Relaxed structures: P6422 TaSi2(10-10) on Pnnm CaBr2(110)

4 cells of TaSi2(10-10) on 3 of CaBr2(110), with [1-210] along [1-10]; the film is strained by +0.1% and −0.8% in the plane and +0.3% along its normal. The learned potential PET-MAD placed the film on the substrate, for up to three pairs of terminations. DFT then relaxed up to 6 Å on each side of the interface, with the rest of the substrate held and the rest of the film rigid, and the same atoms of each slab alone.

The interface (48 Br, 24 Ca, 72 Si and 36 Ta atoms), relaxed in r2SCAN+rVV10:
180
Lattice="0 9.5426 0 -12.9992 0 0 0 0 44.8" pbc="T T F"
Br -8.667 9.337 7.142
Br -4.334 9.337 7.142
Br -0.001 9.337 7.142
Br -10.832 5.943 8.373
Br -6.499 5.943 8.373
Br -2.166 5.943 8.373
Ca -10.834 8.947 8.884
Ca -6.501 8.947 8.884
Ca -2.168 8.947 8.884
Ca -12.998 4.182 9.113
Ca -8.665 4.182 9.113
Ca -4.332 4.182 9.113
Br -10.829 2.339 9.437
Br -6.496 2.339 9.437
Br -2.163 2.339 9.437
Br -8.667 8.627 10.874
Br -4.334 8.627 10.874
Br -0.001 8.627 10.874
Br -8.667 4.705 11.871
Br -4.333 4.705 11.871
Br 0 4.705 11.871
Br -10.833 1.468 13.488
Br -6.5 1.468 13.488
Br -2.167 1.468 13.488
Ca -10.833 4.346 13.732
Ca -6.5 4.346 13.732
Ca -2.167 4.346 13.732
Ca -8.666 9.117 13.732
Ca -4.333 9.117 13.732
Ca 0 9.117 13.732
Br -10.833 7.224 13.976
Br -6.5 7.224 13.976
Br -2.167 7.224 13.976
Br -8.666 4.186 15.634
Br -4.333 4.186 15.634
Br 0 4.186 15.634
Br -8.666 9.49 16.596
Br -4.333 9.49 16.596
Br 0 9.49 16.596
Br -10.833 6.452 18.254
Br -6.5 6.452 18.254
Br -2.167 6.452 18.254
Ca -8.666 4.559 18.499
Ca -4.333 4.559 18.499
Ca 0 4.559 18.499
Ca -10.833 9.33 18.499
Ca -6.5 9.33 18.499
Ca -2.167 9.33 18.499
Br -10.833 2.665 18.743
Br -6.5 2.665 18.743
Br -2.167 2.665 18.743
Br -8.536 9.016 20.432
Br -4.391 0.194 20.518
Br -0.104 9.366 20.464
Br -0.066 4.417 21.196
Br -4.681 5.38 21.207
Br -8.69 3.799 21.28
Ca -6.008 2.9 21.762
Ca -1.257 2.053 22.088
Br -10.596 6.439 22.979
Br -10.524 0.688 23.211
Ca -8.42 8.164 23.424
Br -3.717 2.857 23.465
Br -7.204 1.376 23.829
Br -1.137 6.272 23.872
Ca -10.005 3.646 24.085
Br -7.386 5.013 24.13
Br -1.529 0.157 24.214
Br -12.858 3.121 24.349
Ca -3.917 5.678 24.29
Br -5.688 7.886 24.279
Ca -11.979 8.311 24.693
Ta -0.685 1.592 26.414
Ta -7.05 6.453 26.391
Ta -7.141 1.666 26.451
Ta -0.807 6.293 26.455
Si -11.492 5.405 26.828
Si -9.317 7.491 26.758
Si -11.467 0.631 26.948
Si -4.941 0.631 26.931
Si -9.355 2.67 26.906
Si -2.865 2.667 26.946
Si -4.963 5.318 27.031
Si -2.922 7.449 26.961
Si -7.16 4.047 27.531
Si -0.702 8.727 27.492
Si -7.156 8.825 27.507
Si -0.659 3.956 27.583
Ta -9.344 5.216 28.283
Ta -11.489 7.625 28.308
Ta -9.314 0.423 28.35
Ta -2.83 0.396 28.363
Ta -11.49 2.844 28.367
Ta -5.014 2.857 28.372
Ta -2.8 5.171 28.372
Ta -5.023 7.619 28.388
Si -7.166 1.636 29.148
Si -0.663 1.615 29.123
Si -7.183 6.399 29.114
Si -0.647 6.406 29.145
Si -11.512 0.503 29.716
Si -5.018 0.511 29.724
Si -2.813 2.741 29.725
Si -9.311 2.762 29.721
Si -11.508 5.277 29.696
Si -5.011 5.284 29.745
Si -9.319 7.535 29.693
Si -2.816 7.518 29.736
Ta -7.166 4.021 30.409
Ta -0.662 4.011 30.41
Ta -7.166 8.787 30.405
Ta -0.664 8.785 30.408
Si -9.342 0.497 31.044
Si -2.841 0.492 31.05
Si -11.481 2.766 31.044
Si -9.349 5.273 31.022
Si -11.481 7.541 31.03
Si -4.99 2.767 31.055
Si -2.831 5.262 31.064
Si -4.99 7.541 31.058
Si -7.165 1.631 31.729
Si -0.664 1.628 31.727
Si -7.17 6.401 31.719
Si -0.658 6.402 31.727
Ta -11.497 0.436 32.478
Ta -4.997 0.436 32.478
Ta -9.331 2.823 32.48
Ta -2.831 2.823 32.48
Ta -11.497 5.207 32.478
Ta -4.997 5.207 32.478
Ta -9.331 7.594 32.48
Ta -2.831 7.594 32.48
Si -7.162 4.014 33.244
Si -0.662 4.014 33.244
Si -7.162 8.786 33.244
Si -0.662 8.786 33.244
Si -9.312 0.391 33.863
Si -2.812 0.391 33.863
Si -11.513 2.868 33.865
Si -5.013 2.868 33.865
Si -9.312 5.162 33.863
Si -2.812 5.162 33.863
Si -11.513 7.639 33.865
Si -5.013 7.639 33.865
Ta -7.165 1.629 34.515
Ta -0.666 1.629 34.515
Ta -7.165 6.401 34.515
Ta -0.666 6.401 34.515
Si -11.485 0.356 35.14
Si -4.986 0.356 35.14
Si -9.341 2.905 35.141
Si -2.841 2.905 35.141
Si -11.485 5.127 35.14
Si -4.986 5.127 35.14
Si -9.341 7.676 35.141
Si -2.841 7.676 35.141
Si -7.165 4.011 35.955
Si -0.665 4.011 35.955
Si -7.165 8.782 35.955
Si -0.665 8.782 35.955
Ta -9.341 0.499 36.567
Ta -2.841 0.499 36.567
Ta -11.483 2.762 36.569
Ta -4.984 2.762 36.569
Ta -9.341 5.271 36.567
Ta -2.841 5.271 36.567
Ta -11.483 7.533 36.569
Ta -4.984 7.533 36.569
Si -7.163 1.63 37.299
Si -0.663 1.63 37.299
Si -7.163 6.401 37.299
Si -0.663 6.401 37.299
Si -11.71 0.258 37.74
Si -5.21 0.258 37.74
Si -9.104 3.007 37.743
Si -2.604 3.007 37.743
Si -11.71 5.029 37.74
Si -5.21 5.029 37.74
Si -9.104 7.778 37.743
Si -2.604 7.778 37.743

The strained slab of P6422 TaSi2(10-10) alone (72 Si and 36 Ta atoms), relaxed in r2SCAN+rVV10:
108
Lattice="0 9.5426 0 -12.9992 0 0 0 0 25.6" pbc="T T F"
Ta -7.174 1.639 7.169
Ta -0.675 1.639 7.169
Ta -7.174 6.41 7.169
Ta -0.675 6.41 7.169
Si -11.461 0.589 7.492
Si -4.96 0.59 7.492
Si -9.387 2.689 7.492
Si -2.889 2.688 7.492
Si -11.461 5.36 7.493
Si -4.96 5.362 7.492
Si -9.387 7.461 7.492
Si -2.89 7.459 7.492
Si -7.175 4.024 8.17
Si -0.675 4.025 8.17
Si -7.175 8.796 8.17
Si -0.675 8.796 8.17
Ta -9.332 0.429 8.958
Ta -2.832 0.429 8.958
Ta -11.515 2.851 8.958
Ta -5.016 2.852 8.958
Ta -9.332 5.2 8.958
Ta -2.832 5.2 8.958
Ta -11.515 7.622 8.958
Ta -5.016 7.623 8.958
Si -7.175 1.641 9.781
Si -0.675 1.641 9.781
Si -7.175 6.412 9.781
Si -0.675 6.412 9.781
Si -11.52 0.512 10.33
Si -5.021 0.512 10.33
Si -9.327 2.768 10.33
Si -2.827 2.768 10.33
Si -11.52 5.284 10.33
Si -5.021 5.284 10.329
Si -9.327 7.54 10.33
Si -2.827 7.54 10.33
Ta -7.174 4.027 11.044
Ta -0.674 4.027 11.044
Ta -7.174 8.799 11.044
Ta -0.674 8.799 11.044
Si -9.353 0.51 11.661
Si -2.853 0.51 11.661
Si -11.494 2.775 11.661
Si -4.995 2.775 11.661
Si -9.353 5.281 11.661
Si -2.853 5.281 11.661
Si -11.494 7.546 11.661
Si -4.995 7.546 11.661
Si -7.174 1.642 12.359
Si -0.675 1.642 12.359
Si -7.174 6.413 12.359
Si -0.675 6.413 12.359
Ta -11.507 0.449 13.098
Ta -5.007 0.449 13.098
Ta -9.341 2.836 13.1
Ta -2.841 2.836 13.1
Ta -11.507 5.22 13.098
Ta -5.007 5.22 13.098
Ta -9.341 7.608 13.1
Ta -2.841 7.608 13.1
Si -7.172 4.028 13.864
Si -0.672 4.028 13.864
Si -7.172 8.799 13.864
Si -0.672 8.799 13.864
Si -9.322 0.404 14.482
Si -2.822 0.404 14.482
Si -11.523 2.881 14.485
Si -5.023 2.881 14.485
Si -9.322 5.176 14.482
Si -2.822 5.176 14.482
Si -11.523 7.652 14.485
Si -5.023 7.652 14.485
Ta -7.175 1.643 15.135
Ta -0.676 1.643 15.135
Ta -7.175 6.414 15.135
Ta -0.676 6.414 15.135
Si -11.495 0.369 15.759
Si -4.995 0.369 15.759
Si -9.351 2.918 15.761
Si -2.851 2.918 15.761
Si -11.495 5.14 15.759
Si -4.995 5.14 15.759
Si -9.351 7.69 15.761
Si -2.851 7.69 15.761
Si -7.175 4.024 16.575
Si -0.675 4.024 16.575
Si -7.175 8.796 16.575
Si -0.675 8.796 16.575
Ta -9.351 0.513 17.187
Ta -2.851 0.513 17.187
Ta -11.493 2.775 17.189
Ta -4.994 2.775 17.189
Ta -9.351 5.284 17.187
Ta -2.851 5.284 17.187
Ta -11.493 7.546 17.189
Ta -4.994 7.546 17.189
Si -7.172 1.643 17.919
Si -0.673 1.643 17.919
Si -7.172 6.414 17.919
Si -0.673 6.414 17.919
Si -11.72 0.271 18.36
Si -5.22 0.271 18.36
Si -9.114 3.02 18.363
Si -2.614 3.02 18.363
Si -11.72 5.043 18.36
Si -5.22 5.043 18.36
Si -9.114 7.791 18.363
Si -2.614 7.791 18.363

The interface (48 Br, 24 Ca, 72 Si and 36 Ta atoms), relaxed in r2SCAN+rVV10:
180
Lattice="0 9.5426 0 -12.9992 0 0 0 0 44.8" pbc="T T F"
Br -8.667 9.337 6.839
Br -4.334 9.337 6.839
Br -0.001 9.337 6.839
Br -10.832 5.943 8.07
Br -6.499 5.943 8.07
Br -2.166 5.943 8.07
Ca -10.834 8.947 8.581
Ca -6.501 8.947 8.581
Ca -2.168 8.947 8.581
Ca -12.998 4.182 8.811
Ca -8.665 4.182 8.811
Ca -4.332 4.182 8.811
Br -10.829 2.339 9.135
Br -6.496 2.339 9.135
Br -2.163 2.339 9.135
Br -8.667 8.627 10.572
Br -4.334 8.627 10.572
Br -0.001 8.627 10.572
Br -8.667 4.705 11.568
Br -4.333 4.705 11.568
Br 0 4.705 11.568
Br -10.833 1.468 13.186
Br -6.5 1.468 13.186
Br -2.167 1.468 13.186
Ca -10.833 4.346 13.43
Ca -6.5 4.346 13.43
Ca -2.167 4.346 13.43
Ca -8.666 9.117 13.43
Ca -4.333 9.117 13.43
Ca 0 9.117 13.43
Br -10.833 7.224 13.674
Br -6.5 7.224 13.674
Br -2.167 7.224 13.674
Br -8.666 4.186 15.332
Br -4.333 4.186 15.332
Br 0 4.186 15.332
Br -8.666 9.49 16.294
Br -4.333 9.49 16.294
Br 0 9.49 16.294
Br -10.833 6.452 17.952
Br -6.5 6.452 17.952
Br -2.167 6.452 17.952
Ca -8.666 4.559 18.196
Ca -4.333 4.559 18.196
Ca 0 4.559 18.196
Ca -10.833 9.33 18.196
Ca -6.5 9.33 18.196
Ca -2.167 9.33 18.196
Br -10.833 2.665 18.441
Br -6.5 2.665 18.441
Br -2.167 2.665 18.441
Br -0.006 9.135 20.111
Br -8.643 9.178 20.193
Br -4.341 9.171 20.195
Br -12.916 5.327 20.873
Br -8.579 5.115 20.971
Br -4.417 5.075 20.972
Br -10.83 1.797 22.427
Ca -2.065 4.695 22.546
Br -2.151 1.788 22.594
Ca -10.834 4.678 22.668
Ca -6.519 4.74 22.902
Ca -12.955 9.493 22.99
Br -6.467 1.823 23.094
Br -10.858 7.551 23.281
Br -2.035 7.567 23.297
Ca -4.244 9.463 23.265
Ca -8.771 0.006 23.353
Br -6.543 7.621 23.499
Br -0.012 4.195 24.435
Br -4.092 4.76 24.47
Br -8.803 4.383 24.559
Si -10.088 0.311 26.39
Si -3.687 0.268 26.407
Si -12.53 7.754 26.712
Si -6.03 7.773 26.782
Si -6.253 2.972 26.918
Si -3.469 5.067 26.91
Si -12.787 2.969 26.963
Si -9.922 5.099 26.98
Si -1.727 1.534 27.251
Si -8.207 1.572 27.304
Si -8.032 6.537 27.343
Si -1.55 6.495 27.265
Ta -12.394 0.512 27.939
Ta -5.912 0.527 27.988
Ta -10.359 2.814 28.04
Ta -3.842 2.802 28.048
Ta -12.381 5.261 28.026
Ta -5.887 5.269 28.019
Ta -3.775 7.547 28.03
Ta -10.276 7.571 28.018
Si -1.601 8.817 28.629
Si -8.118 4.033 28.685
Si -1.602 4.018 28.687
Si -8.114 8.84 28.658
Si -10.253 0.383 29.353
Si -3.75 0.368 29.352
Si -5.972 2.919 29.449
Si -12.464 7.709 29.367
Si -5.96 7.713 29.394
Si -12.455 2.921 29.481
Si -10.271 5.176 29.47
Si -3.766 5.158 29.459
Ta -8.126 1.662 30.1
Ta -1.625 1.658 30.069
Ta -8.1 6.434 30.092
Ta -1.602 6.425 30.065
Si -12.441 0.401 30.684
Si -5.939 0.408 30.697
Si -10.277 2.9 30.713
Si -3.78 2.89 30.71
Si -12.45 5.192 30.709
Si -5.95 5.183 30.709
Si -10.283 7.684 30.696
Si -3.776 7.678 30.699
Si -1.609 8.82 31.343
Si -8.114 4.046 31.368
Si -1.617 4.04 31.354
Si -8.11 8.822 31.352
Ta -10.281 0.468 32.137
Ta -3.781 0.468 32.137
Ta -12.447 2.851 32.136
Ta -5.947 2.851 32.136
Ta -10.281 5.239 32.137
Ta -3.781 5.239 32.137
Ta -12.447 7.623 32.136
Ta -5.947 7.623 32.136
Si -8.112 1.661 32.894
Si -1.613 1.661 32.894
Si -8.112 6.432 32.894
Si -1.613 6.432 32.894
Si -12.442 0.525 33.54
Si -5.942 0.525 33.54
Si -10.287 2.793 33.538
Si -3.787 2.793 33.538
Si -12.442 5.297 33.54
Si -5.942 5.297 33.54
Si -10.287 7.564 33.538
Si -3.787 7.564 33.538
Ta -8.116 4.045 34.159
Ta -1.616 4.045 34.159
Ta -8.116 8.816 34.159
Ta -1.616 8.816 34.159
Si -10.277 0.502 34.876
Si -3.778 0.502 34.876
Si -12.454 2.816 34.877
Si -5.954 2.816 34.877
Si -10.277 5.273 34.876
Si -3.778 5.273 34.876
Si -12.454 7.587 34.877
Si -5.954 7.587 34.877
Si -8.115 1.658 35.419
Si -1.616 1.658 35.419
Si -8.115 6.43 35.419
Si -1.616 6.43 35.419
Ta -12.464 0.477 36.246
Ta -5.964 0.477 36.246
Ta -10.265 2.842 36.24
Ta -3.765 2.842 36.24
Ta -12.464 5.249 36.246
Ta -5.964 5.249 36.246
Ta -10.265 7.613 36.24
Ta -3.765 7.613 36.24
Si -8.115 4.041 37.062
Si -1.616 4.041 37.062
Si -8.115 8.812 37.062
Si -1.616 8.812 37.062
Si -10.336 0.555 37.704
Si -3.837 0.555 37.704
Si -12.365 2.758 37.716
Si -5.866 2.758 37.716
Si -10.336 5.327 37.704
Si -3.837 5.327 37.704
Si -12.365 7.53 37.716
Si -5.866 7.53 37.716
Ta -8.101 1.655 38.009
Ta -1.601 1.655 38.009
Ta -8.101 6.427 38.009
Ta -1.601 6.427 38.009

The strained slab of P6422 TaSi2(10-10) alone (72 Si and 36 Ta atoms), relaxed in r2SCAN+rVV10:
108
Lattice="0 9.5426 0 -12.9992 0 0 0 0 25.6" pbc="T T F"
Si -10.033 0.316 7.168
Si -3.533 0.316 7.168
Si -12.68 3.002 7.167
Si -6.18 3.002 7.167
Si -10.033 5.087 7.168
Si -3.534 5.087 7.168
Si -12.68 7.774 7.167
Si -6.18 7.774 7.167
Si -8.107 1.66 7.681
Si -1.607 1.66 7.681
Si -8.107 6.431 7.681
Si -1.607 6.431 7.681
Ta -12.415 0.522 8.364
Ta -5.915 0.522 8.364
Ta -10.299 2.796 8.363
Ta -3.8 2.796 8.363
Ta -12.415 5.293 8.364
Ta -5.915 5.293 8.364
Ta -10.299 7.567 8.363
Ta -3.8 7.568 8.363
Si -8.107 4.045 9.045
Si -1.608 4.045 9.045
Si -8.107 8.817 9.045
Si -1.608 8.817 9.045
Si -10.255 0.396 9.761
Si -3.755 0.396 9.761
Si -12.459 2.923 9.76
Si -5.96 2.923 9.76
Si -10.255 5.167 9.761
Si -3.755 5.167 9.761
Si -12.459 7.695 9.76
Si -5.96 7.695 9.76
Ta -8.107 1.66 10.46
Ta -1.607 1.66 10.461
Ta -8.107 6.431 10.461
Ta -1.607 6.431 10.461
Si -12.443 0.412 11.063
Si -5.944 0.412 11.063
Si -10.27 2.909 11.063
Si -3.771 2.909 11.063
Si -12.443 5.184 11.063
Si -5.944 5.184 11.063
Si -10.27 7.68 11.063
Si -3.771 7.68 11.063
Si -8.108 4.046 11.726
Si -1.608 4.046 11.726
Si -8.108 8.817 11.726
Si -1.608 8.817 11.726
Ta -10.274 0.469 12.496
Ta -3.775 0.469 12.496
Ta -12.44 2.853 12.494
Ta -5.941 2.853 12.494
Ta -10.274 5.24 12.496
Ta -3.775 5.24 12.496
Ta -12.44 7.624 12.494
Ta -5.941 7.624 12.494
Si -8.106 1.662 13.252
Si -1.606 1.662 13.252
Si -8.106 6.433 13.252
Si -1.606 6.433 13.252
Si -12.435 0.526 13.898
Si -5.936 0.526 13.898
Si -10.28 2.795 13.897
Si -3.781 2.795 13.897
Si -12.435 5.298 13.898
Si -5.936 5.298 13.898
Si -10.28 7.566 13.897
Si -3.781 7.566 13.897
Ta -8.109 4.046 14.518
Ta -1.609 4.046 14.518
Ta -8.109 8.817 14.518
Ta -1.609 8.817 14.518
Si -10.271 0.503 15.235
Si -3.771 0.503 15.235
Si -12.447 2.817 15.235
Si -5.947 2.817 15.235
Si -10.271 5.274 15.235
Si -3.771 5.274 15.235
Si -12.447 7.588 15.235
Si -5.947 7.588 15.235
Si -8.108 1.659 15.777
Si -1.609 1.659 15.777
Si -8.108 6.431 15.777
Si -1.609 6.431 15.777
Ta -12.457 0.479 16.604
Ta -5.957 0.479 16.604
Ta -10.258 2.843 16.599
Ta -3.758 2.843 16.599
Ta -12.457 5.25 16.604
Ta -5.957 5.25 16.604
Ta -10.258 7.614 16.599
Ta -3.758 7.614 16.599
Si -8.109 4.042 17.42
Si -1.609 4.042 17.42
Si -8.109 8.814 17.42
Si -1.609 8.814 17.42
Si -10.33 0.557 18.062
Si -3.83 0.557 18.062
Si -12.359 2.759 18.074
Si -5.859 2.759 18.074
Si -10.33 5.328 18.062
Si -3.83 5.328 18.062
Si -12.359 7.531 18.074
Si -5.859 7.531 18.074
Ta -8.094 1.657 18.368
Ta -1.595 1.657 18.368
Ta -8.094 6.428 18.368
Ta -1.595 6.428 18.368
